Relaxed point defects in Lu2Mo3O12 (Pbcn)

Each is one defect in a periodic cell, named by the atoms that it adds and removes. Nearby atoms may have rearranged, and its site needn't be the most stable one. Unless it was free, the lattice is the bulk crystal's, which may come from another functional.

One interstitial O atom (Lu8Mo12O49), relaxed in r2SCAN with the lattice free:
69
Lattice="0.0181 9.8469 -0.0144 -0.0025 -0.0146 9.9977 13.813 9.8578 9.98" pbc="T T T"
O 1.203 10.49 1.48
O 2.219 3.431 2.188
O 0.837 8.676 3.687
Mo 4.921 8.785 3.833
Mo 2.027 3.838 3.898
O 1.89 5.59 4.073
O 4.975 10.527 4.101
O 0.585 3.056 4.52
O 3.409 3.257 4.824
O 3.629 8.069 4.801
Lu 1.613 7.387 5.293
Lu 5.382 12.307 5.311
O 7.434 11.585 5.681
O 7.777 6.206 6.323
O 1.174 9.036 6.697
O 5.829 13.981 6.674
O 2.25 6.253 7.083
O 4.686 11.196 7.089
Mo 0.01 0.29 7.476
Mo 6.97 5.18 7.505
O 9.263 11.207 7.863
O 8.19 14.025 8.303
O 0.877 1.382 8.553
O 6.118 6.179 8.682
Mo 1.976 6.008 8.808
Mo 4.977 10.913 8.804
O 5.043 9.178 9.109
O 1.904 4.282 9.165
O 6.519 11.64 9.239
O 0.444 6.753 9.253
Lu 8.593 12.314 9.636
Lu 12.188 17.322 9.586
O 3.282 6.737 9.744
O 3.685 11.637 9.771
O 10.167 8.095 10.175
O 10.611 12.942 10.198
Lu 1.662 2.431 10.307
Lu 5.289 7.366 10.322
O 11.87 15.399 10.63
O 7.346 8.06 10.742
O 13.366 12.947 10.711
O 8.807 10.532 10.885
Mo 11.87 13.735 11.148
Mo 8.887 8.795 11.169
O 7.791 13.529 11.262
O 12.929 18.368 11.366
O 5.697 5.651 11.656
O 4.631 8.454 12.12
Mo 6.935 14.508 12.448
Mo 13.828 19.463 12.415
O 9.205 8.501 12.877
O 10.969 13.317 12.853
O 12.241 14.07 13.095
O 12.696 10.781 13.153
O 8.087 15.564 13.258
O 6.159 13.459 13.63
O 6.467 8.073 14.295
Lu 8.539 7.368 14.645
Lu 12.236 12.361 14.622
O 10.544 16.443 15.061
O 10.265 11.569 15.178
O 13.37 16.515 15.605
O 8.92 9.123 15.889
O 11.895 14.056 15.981
Mo 8.978 10.867 16.149
Mo 11.829 15.816 16.093
O 12.964 11.065 16.227
O 11.519 16.279 17.766
O 12.651 9.208 18.385

One interstitial Na atom (Lu8Mo12NaO48, net moment 1 μB), relaxed in r2SCAN with the lattice free:
69
Lattice="-0.0285 9.8639 0.009 -0.0052 0.0091 9.9767 13.7443 9.8331 9.9783" pbc="T T T"
O 1.134 10.647 1.69
O 2.195 3.57 2.077
Mo 0.01 9.549 2.489
O 0.906 8.409 3.488
Mo 1.967 3.86 3.803
Mo 4.899 8.795 3.844
O 1.995 5.591 4.122
O 4.99 10.539 4.077
O 0.402 3.205 4.297
O 3.247 3.083 4.736
O 3.62 8.129 4.864
Lu 1.618 7.399 5.29
Lu 5.217 12.32 5.331
O 7.275 11.608 5.756
O 7.711 6.172 6.306
O 0.959 9.2 6.385
O 5.664 4.152 6.669
O 4.533 11.193 7.097
O 2.24 6.417 7.15
Mo 6.848 5.179 7.483
O 9.269 11.358 7.828
O 7.987 14.011 8.327
O 0.886 1.15 8.63
O 6.02 6.213 8.647
Mo 1.941 5.991 8.839
Mo 4.836 10.882 8.806
O 1.841 4.234 9.011
O 4.829 9.145 9.103
O 6.425 11.53 9.227
O 0.406 6.71 9.324
Lu 8.419 12.32 9.673
Lu 12.083 17.223 9.665
O 3.596 11.661 9.789
O 3.235 6.616 9.863
O 10.475 13.067 9.909
O 10.087 8.02 10.138
Lu 1.592 2.448 10.261
Lu 5.224 7.367 10.326
O 13.256 12.931 10.517
O 7.266 8.147 10.698
O 8.865 10.533 10.838
O 11.805 15.446 10.878
Mo 11.735 13.682 11.049
Mo 8.847 8.79 11.132
O 12.813 18.5 11.264
O 7.729 13.488 11.35
O 5.744 5.681 11.646
O 4.564 8.453 12.125
Mo 6.882 14.53 12.503
O 9.149 8.483 12.845
O 11.452 13.253 12.754
O 8.057 15.561 13.318
O 12.68 10.458 13.48
O 6.031 13.535 13.683
O 6.44 8.082 14.262
Lu 12.12 12.258 14.541
Lu 8.496 7.394 14.647
O 10.096 11.613 15.096
O 10.483 16.556 15.163
O 13.317 16.41 15.64
O 8.788 9.172 15.907
O 11.699 14.009 15.88
Mo 8.837 10.923 16.126
Mo 11.747 15.781 16.113
O 12.705 11.315 16.496
Mo 13.674 10.111 17.407
Na 11.26 12.681 17.765
O 11.487 16.076 17.832
O 12.551 9.025 18.227

One interstitial Zn atom (Lu8Mo12O48Zn), relaxed in r2SCAN with the lattice free:
69
Lattice="-0.0208 9.883 -0.058 0.0498 -0.0582 9.8968 13.6441 9.7959 9.9083" pbc="T T T"
O 1.215 10.54 1.612
O 2.237 3.449 2.147
O 0.741 8.457 3.532
Mo 4.863 8.864 3.729
Mo 1.989 3.905 3.828
O 2.086 5.657 3.945
O 4.95 10.612 3.952
O 0.403 3.365 4.379
O 3.245 3.185 4.845
O 3.632 8.191 4.792
Lu 1.648 7.384 5.21
Lu 5.211 12.344 5.243
O 7.234 11.565 5.66
O 7.663 6.17 6.198
O 1.09 9.105 6.432
O 5.8 13.941 6.695
O 2.351 6.228 6.983
O 4.518 11.178 6.972
Mo 7.031 5.122 7.447
O 9.219 11.279 7.73
Zn 10.541 14.031 7.955
O 8.382 14.034 8.056
O 0.81 1.091 8.632
Mo 2.003 5.88 8.676
O 6.28 6.094 8.703
Mo 4.886 10.863 8.665
O 4.961 9.118 8.937
O 1.893 4.141 8.963
O 6.454 11.597 9.045
O 0.475 6.641 9.111
Lu 11.984 17.148 9.503
Lu 8.485 12.26 9.555
O 3.305 6.555 9.665
O 3.636 11.573 9.673
O 10.485 13.171 9.675
O 9.979 8.012 9.973
Lu 1.594 2.343 10.238
Lu 5.239 7.354 10.205
O 7.227 8.202 10.694
O 13.169 12.813 10.679
O 8.892 10.563 10.78
O 11.658 15.475 10.803
Mo 8.841 8.808 11.042
O 7.624 13.532 11.077
Mo 11.669 13.702 11.075
O 12.678 18.49 11.121
O 5.667 5.694 11.605
O 4.51 8.455 11.945
Mo 6.843 14.535 12.305
Mo 13.611 19.387 12.325
O 9.232 8.476 12.727
O 11.341 13.43 12.818
O 8.066 15.543 13.065
O 12.583 10.602 13.279
O 6.067 13.527 13.525
O 6.472 8.085 14.016
Lu 8.517 7.353 14.455
Lu 12.01 12.344 14.55
O 10.05 11.412 14.86
O 10.49 16.567 14.869
O 13.395 16.19 15.594
O 8.733 9.037 15.81
Mo 11.709 15.772 15.866
Mo 8.839 10.791 15.964
O 11.356 13.892 16.036
O 12.749 11.106 16.239
Mo 13.586 9.981 17.304
O 11.282 15.846 17.713
O 12.419 8.878 18.032

One interstitial C atom (CLu8Mo12O48, net moment 2 μB), relaxed in r2SCAN with the lattice free:
69
Lattice="-0.0416 9.8566 -0.0475 0.0364 -0.0476 10.0213 13.7047 9.7506 10.0249" pbc="T T T"
O 1.023 0.781 1.514
O 2.287 3.451 2.18
O 0.894 8.679 3.585
Mo 1.998 3.826 3.875
Mo 4.83 8.749 3.853
O 1.731 5.562 4.043
O 4.685 10.468 4.193
O 0.553 2.964 4.403
O 3.409 3.333 4.819
O 3.597 7.881 4.767
Lu 1.528 7.392 5.241
Lu 5.253 12.244 5.364
O 7.2 11.313 5.942
O 7.697 6.338 6.537
O 1.175 9.083 6.635
O 5.835 13.988 6.588
O 2.052 6.16 6.995
O 4.442 11.329 7.195
Mo 0.049 0.258 7.516
Mo 6.942 5.154 7.597
O 9.266 11.145 7.9
O 8.138 13.999 8.297
O 0.908 1.387 8.569
Mo 1.921 5.992 8.745
O 5.984 5.996 8.834
Mo 4.912 10.993 8.852
O 5.152 9.245 9.04
O 2.182 4.307 9.202
O 6.413 11.826 9.226
O 0.313 6.495 9.25
O 3.121 7.042 9.507
Lu 8.554 12.261 9.646
Lu 11.978 17.153 9.647
O 3.645 11.54 9.942
Lu 5.143 7.47 10.202
O 10.044 8.059 10.2
O 10.613 12.709 10.219
Lu 1.677 2.474 10.319
O 13.382 13.16 10.701
O 7.234 7.82 10.784
O 8.52 10.401 10.848
O 11.558 15.364 10.845
Mo 8.723 8.681 11.189
Mo 11.76 13.644 11.177
O 8.048 13.517 11.297
O 4.535 5.532 11.444
O 12.792 18.225 11.38
C 5.487 5.019 11.938
O 4.675 8.391 12.137
Mo 13.634 19.345 12.447
Mo 7.069 14.144 12.651
O 9.068 8.421 12.898
O 11.557 13.327 12.904
O 12.495 10.488 13.341
O 7.93 5.625 13.55
O 6.468 12.863 13.735
O 6.449 8.15 14.401
Lu 8.471 7.321 14.741
Lu 12.11 12.184 14.71
O 10.366 16.273 15.106
O 10.028 11.678 15.183
O 13.143 16.598 15.637
O 9.064 9.064 15.921
O 11.934 13.999 15.928
Mo 11.69 15.737 16.131
Mo 8.909 10.789 16.231
O 12.786 10.903 16.367
O 11.348 16.11 17.822
O 12.689 8.987 18.504

One interstitial Be atom (BeLu8Mo12O48, net moment 2 μB), relaxed in r2SCAN with the lattice free:
69
Lattice="-0.08 9.8409 0.0392 0.0469 0.0394 10.036 13.6302 9.7674 10.1395" pbc="T T T"
O 1.159 10.717 1.92
O 2.49 3.831 1.992
Mo -0.06 9.605 2.582
O 0.728 8.457 3.65
Mo 2.02 3.91 3.781
Mo 4.861 8.81 3.865
O 0.42 3.242 4.038
O 4.997 10.547 4.14
O 1.984 5.587 4.243
O 3.194 3.055 4.765
O 3.537 8.185 4.836
Lu 1.598 7.429 5.443
Lu 5.124 12.253 5.483
O 7.172 11.592 5.922
O 7.569 6.095 6.395
O 1.028 9.2 6.599
O 5.524 4.102 6.809
O 2.433 6.449 7.128
O 4.446 11.096 7.229
Mo 6.721 5.128 7.601
O 9.083 11.176 8
O 7.794 13.938 8.487
O 0.819 1.242 8.708
O 5.902 6.174 8.758
Mo 2.004 6.174 8.856
Mo 4.754 10.766 8.937
O 0.451 7.018 9.214
O 4.71 9.023 9.213
O 6.334 11.407 9.378
O 2.068 4.323 9.568
Lu 8.355 12.246 9.792
Lu 12.016 17.215 9.781
O 3.52 11.549 9.927
Lu 1.566 2.382 10.331
O 10.056 7.986 10.334
O 10.332 13.054 10.252
O 3.261 6.248 10.452
Lu 5.156 7.294 10.489
Be 2.81 4.844 10.827
O 7.234 8.02 10.861
O 13.136 12.855 10.882
O 8.744 10.468 10.988
O 11.817 15.407 11.032
Mo 8.786 8.729 11.3
Mo 11.624 13.674 11.28
O 12.749 18.522 11.415
O 7.607 13.386 11.514
O 5.727 5.622 11.828
O 4.584 8.544 12.198
Mo 6.839 14.458 12.687
O 9.096 8.457 13.018
O 11.261 13.351 12.977
O 8.038 15.494 13.461
O 12.473 10.492 13.583
O 6.003 13.512 13.915
O 6.403 8.04 14.362
Lu 8.455 7.355 14.806
Lu 11.983 12.288 14.757
O 10.018 11.556 15.301
O 10.364 16.543 15.425
O 13.19 16.45 15.94
O 11.666 14.038 16.024
O 8.659 9.142 16.075
Mo 8.764 10.881 16.344
Mo 11.632 15.768 16.381
O 12.83 11.247 16.482
Mo 13.582 10.107 17.589
O 11.349 16.038 18.098
O 12.348 9.088 18.316

One interstitial Fe atom (FeLu8Mo12O48, net moment 4 μB), relaxed in r2SCAN with the lattice free:
69
Lattice="-0.021 9.845 0.0661 0.0103 0.0656 9.9789 13.7784 9.8805 10.0554" pbc="T T T"
O 1.088 10.611 1.717
O 2.366 3.634 2.068
O 0.862 8.58 3.714
Mo 4.936 8.853 3.921
O 0.532 3.014 3.997
Mo 2.086 3.909 3.953
O 4.825 10.598 4.151
O 1.804 5.6 4.337
O 3.682 8.052 4.871
O 3.142 3.148 5.152
Lu 1.659 7.488 5.432
Lu 5.23 12.386 5.364
O 7.335 11.709 5.546
O 5.853 4.268 6.524
O 7.81 6.391 6.528
O 1.261 9.226 6.718
O 4.725 11.259 7.213
O 2.344 6.464 7.257
Mo 0.034 0.33 7.458
Mo 6.885 5.281 7.535
O 9.025 11.363 7.856
O 7.975 14.102 8.508
O 0.793 1.371 8.656
O 5.885 6.204 8.654
Mo 2 6.033 8.929
Mo 4.906 10.936 8.937
O 2.006 4.28 9.088
O 4.998 9.196 9.217
O 0.414 6.657 9.366
O 6.391 11.705 9.481
Lu 8.487 12.345 9.743
Lu 12.138 17.244 9.741
O 3.562 11.626 9.859
O 3.217 6.709 10.022
O 10.171 8.144 10.143
O 10.543 12.936 10.159
Lu 1.594 2.515 10.325
Lu 5.272 7.355 10.411
O 13.353 13.14 10.738
O 7.376 7.899 10.76
O 8.689 10.48 10.886
O 11.692 15.477 10.94
Mo 8.87 8.749 11.165
Mo 11.753 13.732 11.17
O 12.921 18.39 11.444
O 7.907 13.518 11.496
O 5.515 5.527 11.642
O 4.733 8.527 12.193
Fe 4.115 4.286 12.269
Mo 6.983 14.548 12.586
Mo 13.733 19.433 12.613
O 9.234 8.457 12.863
O 11.451 13.383 12.868
O 12.555 10.569 13.385
O 5.61 13.573 13.488
O 7.89 5.817 13.56
O 6.53 8.359 14.416
Lu 12.271 12.387 14.639
Lu 8.565 7.527 14.751
O 10.211 11.873 15.235
O 10.531 16.592 15.274
O 8.933 9.379 15.841
O 12.088 14.223 15.844
O 13.342 16.798 15.879
Mo 8.881 11.12 16.105
Mo 11.856 15.928 16.235
O 12.963 11.203 16.336
O 11.515 16.133 17.954
O 12.645 18.973 18.371

One interstitial B atom (BLu8Mo12O48, net moment 1 μB), relaxed in r2SCAN with the lattice free:
69
Lattice="-0.0639 9.8001 0.0011 0.0523 0.0005 10.0087 13.8999 9.7107 10.0836" pbc="T T T"
O 1.271 10.364 1.457
O 2.031 3.459 2.059
Mo 0.143 9.472 2.473
O 1.003 8.367 3.534
Mo 2.12 3.766 3.798
Mo 4.95 8.71 3.928
O 2.261 5.543 4.149
O 5.209 10.446 4.119
O 0.28 3.735 4.576
O 3.306 2.919 4.802
O 3.624 8.201 4.973
Lu 1.702 7.237 5.294
Lu 5.272 12.236 5.384
O 7.391 11.706 5.771
O 7.799 6.021 6.352
O 0.76 8.856 6.517
O 5.686 4.096 6.801
O 4.712 11.044 7.143
O 2.332 6.375 7.223
Mo 6.886 5.135 7.573
O 9.226 11.204 7.891
O 1.06 1.155 8.481
O 7.945 13.943 8.503
O 6.067 6.265 8.647
Mo 1.982 6.007 8.91
Mo 4.929 10.832 8.881
O 1.767 4.262 9.086
O 4.846 9.117 9.266
O 6.513 11.443 9.349
O 0.498 6.84 9.367
Lu 8.544 12.225 9.73
O 3.671 11.708 9.76
O 3.314 6.544 9.936
Lu 12.221 17.077 9.852
Lu 1.654 2.383 10.205
O 10.542 12.972 10.179
Lu 5.302 7.313 10.415
O 10.243 7.828 10.429
O 13.356 12.569 10.596
O 7.371 8.057 10.748
O 9.012 10.407 10.846
O 12.182 15.186 10.989
Mo 11.932 13.447 11.15
Mo 8.936 8.693 11.247
O 7.794 13.27 11.498
O 5.91 5.587 11.636
O 12.923 18.266 11.562
O 4.647 8.34 12.248
Mo 6.978 14.408 12.567
O 11.657 13.041 12.848
O 9.104 8.52 12.993
O 8.179 15.451 13.333
O 13.201 10.549 13.536
O 6.076 13.523 13.794
O 6.463 7.848 14.396
Lu 12.2 12.027 14.719
Lu 8.577 7.311 14.756
O 10.235 11.376 15.165
B 13.448 14.416 15.285
O 10.587 16.762 15.252
O 13.686 15.724 15.582
O 12.178 14.031 15.689
O 8.644 9.117 16.026
Mo 8.904 10.844 16.219
Mo 11.727 15.929 16.319
O 12.962 11.049 16.503
Mo 13.837 9.936 17.57
O 11.603 16.06 18.075
O 12.701 9.078 18.608

One interstitial Li atom (LiLu8Mo12O48, net moment 1 μB), relaxed in r2SCAN with the lattice free:
69
Lattice="-0.0611 9.8413 -0.0194 0.0781 -0.0195 9.8953 13.672 9.7364 9.9849" pbc="T T T"
O 1.265 10.451 1.587
O 2.169 3.496 2.127
Mo 0.085 9.489 2.474
O 0.932 8.273 3.42
Mo 2.012 3.86 3.844
Mo 4.835 8.74 3.926
O 5.016 10.492 4.016
O 2.152 5.596 4.106
O 0.442 3.318 4.434
O 3.28 3.034 4.754
O 3.546 8.216 5.011
Lu 1.571 7.343 5.286
Lu 5.22 12.262 5.29
O 7.294 11.582 5.673
O 7.677 6.013 6.242
O 0.712 9.142 6.253
O 5.617 4.055 6.759
O 4.62 11.046 7.015
O 2.257 6.384 7.131
Mo 6.81 5.129 7.493
O 9.382 11.425 7.657
O 7.913 14.008 8.375
O 1.032 1.107 8.488
O 6.014 6.271 8.571
Mo 4.94 10.835 8.739
Mo 1.957 5.951 8.818
O 1.827 4.2 8.982
O 4.833 9.122 9.142
O 6.57 11.418 9.094
O 0.449 6.717 9.301
Lu 8.571 12.286 9.58
O 10.63 12.954 9.582
O 3.742 11.726 9.677
O 3.259 6.543 9.847
Lu 11.957 17.083 9.771
Lu 1.692 2.361 10.195
O 9.976 7.882 10.209
Lu 5.227 7.326 10.319
O 13.231 12.582 10.622
O 7.196 8.214 10.797
O 8.951 10.5 10.764
O 11.719 15.292 10.865
Mo 11.723 13.496 10.987
Mo 8.817 8.789 11.173
O 7.857 13.367 11.313
O 12.652 18.412 11.354
O 5.863 5.555 11.48
O 4.512 8.26 12.171
Mo 6.972 14.458 12.382
O 11.442 13.144 12.747
O 9.135 8.567 12.898
O 8.119 15.566 13.129
O 12.895 10.42 13.573
O 6.127 13.53 13.62
O 6.435 7.955 14.278
Lu 12.098 12.208 14.506
Lu 8.528 7.328 14.604
O 10.115 11.3 14.785
O 10.462 16.401 15.102
O 13.267 16.072 15.586
O 8.755 9.057 15.946
Mo 8.911 10.815 15.96
O 11.483 13.801 16.001
Mo 11.66 15.586 16.103
O 12.539 11.271 16.595
Mo 13.558 10.039 17.407
Li 11.216 12.48 17.637
O 11.439 16.054 17.775
O 12.508 8.997 18.344

One interstitial P atom (Lu8Mo12O48P, net moment 3 μB), relaxed in r2SCAN with the lattice free:
69
Lattice="0.0308 9.6937 0.0844 -0.0027 0.0858 9.9377 13.8477 9.8239 10.02" pbc="T T T"
O 1.252 10.562 1.871
O 2.145 3.691 2.032
Mo 0.066 9.481 2.605
O 0.921 8.287 3.574
Mo 1.98 3.857 3.781
Mo 5.125 8.616 3.945
O 2.141 5.55 4.233
O 5.451 10.334 4.222
O 0.395 3.281 4.257
O 3.254 2.927 4.605
O 3.751 8.121 4.931
Lu 5.315 12.238 5.301
Lu 1.754 7.377 5.384
O 5.692 4.32 6.448
O 7.911 6.199 6.546
O 1.101 9.177 6.466
O 5.002 11.135 7.148
O 2.455 6.511 7.274
Mo 6.741 5.289 7.496
O 8.946 11.386 7.849
O 5.767 6.4 8.438
O 0.859 1.148 8.707
O 7.635 13.93 8.698
Mo 2.017 6.064 8.922
Mo 4.945 10.793 8.896
O 1.732 4.323 8.991
O 4.745 9.076 9.18
O 0.545 6.915 9.375
O 6.468 11.307 9.607
O 3.614 11.662 9.664
Lu 8.463 12.241 9.803
Lu 12.284 17.164 9.781
O 3.289 6.514 10.051
O 10.179 8.017 10.073
O 10.421 13.128 10.139
Lu 1.577 2.535 10.231
Lu 5.304 7.281 10.393
O 7.342 8.141 10.51
O 13.28 12.804 10.584
O 8.982 10.465 10.98
O 12.057 15.375 11.013
Mo 8.907 8.701 11.082
Mo 11.816 13.632 11.106
O 12.954 18.498 11.379
O 5.913 5.51 11.451
O 7.614 13.265 11.68
P 5.929 13.68 11.768
O 4.753 8.432 12.182
O 9.128 8.187 12.754
O 11.494 13.215 12.783
O 6.039 13.534 13.444
O 12.806 10.546 13.572
Mo 8.044 13.468 13.622
O 8.905 14.947 14.022
O 6.538 7.74 14.292
Lu 8.677 7.347 14.728
Lu 12.156 12.341 14.687
O 10.165 11.751 15.068
O 7.586 12.245 15.124
O 10.772 16.884 15.48
O 8.605 9.342 15.654
O 11.794 14.209 15.755
O 13.601 16.418 15.876
Mo 8.808 11.045 16.068
Mo 11.978 15.871 16.284
O 12.967 11.426 16.493
Mo 13.798 10.198 17.433
O 11.757 15.942 18.032
O 12.59 9.1 18.107
